Relaxed crystal structures

Sc3PbN (Pm-3m), relaxed in r2SCAN:
{"group": "Pm-3m", "cell": {"a": 4.471}, "sites": [["Sc", "3c", 0, 0.5, 0.5], ["Pb", "1a", 0, 0, 0], ["N", "1b", 0.5, 0.5, 0.5]]}

Sc3AlO (Pm-3m), relaxed in r2SCAN:
{"group": "Pm-3m", "cell": {"a": 4.371}, "sites": [["Sc", "3c", 0, 0.5, 0.5], ["Al", "1a", 0, 0, 0], ["O", "1b", 0.5, 0.5, 0.5]]}

Sc2H3 (Pm-3m), relaxed in r2SCAN:
{"group": "Pm-3m", "cell": {"a": 3.772}, "sites": [["H", "3c", 0, 0.5, 0.5], ["Sc", "1a", 0, 0, 0], ["Sc", "1b", 0.5, 0.5, 0.5]]}

Sc3ZnC (Pm-3m), relaxed in r2SCAN:
{"group": "Pm-3m", "cell": {"a": 4.493}, "sites": [["Sc", "3c", 0, 0.5, 0.5], ["Zn", "1a", 0, 0, 0], ["C", "1b", 0.5, 0.5, 0.5]]}

Sc3AlH (Pm-3m), relaxed in r2SCAN:
{"group": "Pm-3m", "cell": {"a": 4.436}, "sites": [["Sc", "3c", 0, 0.5, 0.5], ["Al", "1a", 0, 0, 0], ["H", "1b", 0.5, 0.5, 0.5]]}

Sc3AlB (Pm-3m), relaxed in PBEsol:
{"group": "Pm-3m", "cell": {"a": 4.603}, "sites": [["Sc", "3c", 0, 0.5, 0.5], ["Al", "1a", 0, 0, 0], ["B", "1b", 0.5, 0.5, 0.5]]}
